Relaxed crystal structures

HfGeTe (P4/nmm), relaxed in r2SCAN+rVV10:
{"group": "P4/nmm", "origin": 2, "cell": {"a": 3.722, "c": 9.908}, "sites": [["Hf", "2c", 0.25, 0.25, 0.214], ["Ge", "2a", 0.75, 0.25, 0], ["Te", "2c", 0.25, 0.25, 0.6526]]}

HfNbS (P4/nmm), relaxed in r2SCAN+rVV10:
{"group": "P4/nmm", "origin": 2, "cell": {"a": 3.458, "c": 8.963}, "sites": [["Hf", "2c", 0.25, 0.25, 0.2833], ["Nb", "2c", 0.25, 0.25, 0.9216], ["S", "2c", 0.25, 0.25, 0.6246]]}

HfMoS (P4/nmm), relaxed in r2SCAN+rVV10:
{"group": "P4/nmm", "origin": 2, "cell": {"a": 3.365, "c": 9.234}, "sites": [["Hf", "2c", 0.25, 0.25, 0.2604], ["Mo", "2c", 0.25, 0.25, 0.925], ["S", "2c", 0.25, 0.25, 0.6393]]}

HfNbSe (P4/nmm), relaxed in r2SCAN+rVV10:
{"group": "P4/nmm", "origin": 2, "cell": {"a": 3.484, "c": 9.89}, "sites": [["Hf", "2c", 0.25, 0.25, 0.2517], ["Nb", "2c", 0.25, 0.25, 0.9267], ["Se", "2c", 0.25, 0.25, 0.6374]]}

HfZrSe (P4/nmm), relaxed in r2SCAN+rVV10:
{"group": "P4/nmm", "origin": 2, "cell": {"a": 3.684, "c": 9.199}, "sites": [["Hf", "2c", 0.25, 0.25, 0.282], ["Zr", "2c", 0.25, 0.25, 0.9245], ["Se", "2c", 0.25, 0.25, 0.6188]]}

HfTiSe (P4/nmm), relaxed in r2SCAN+rVV10:
{"group": "P4/nmm", "origin": 2, "cell": {"a": 3.581, "c": 9.017}, "sites": [["Hf", "2c", 0.25, 0.25, 0.259], ["Ti", "2c", 0.25, 0.25, 0.9406], ["Se", "2c", 0.25, 0.25, 0.6328]]}

HfSeS (I4/m), relaxed in r2SCAN+rVV10:
{"group": "I4/m", "cell": {"a": 13.083, "c": 3.731}, "sites": [["Hf", "8h", 0.3443, 0.1688, 0], ["Se", "8h", 0.1419, 0.1855, 0], ["S", "8h", 0.5412, 0.1614, 0]]}

HfSeS (P2/m), relaxed in r2SCAN+rVV10:
{"group": "P2/m", "cell": {"a": 12.607, "b": 3.708, "c": 12.193, "beta": 96.84}, "sites": [["Hf", "2m", 0.2464, 0, -0.0005], ["Hf", "1e", 0.5, 0.5, 0], ["Hf", "2n", 0.029, 0.5, 0.2374], ["Hf", "1c", 0, 0, 0.5], ["S", "2n", 0.1809, 0.5, 0.1118], ["S", "2m", 0.9345, 0, 0.1271], ["S", "2m", 0.4271, 0, 0.114], ["Se", "2n", 0.3166, 0.5, 0.8673], ["Se", "2n", 0.8864, 0.5, 0.3816], ["Se", "2m", 0.1436, 0, 0.3563]]}
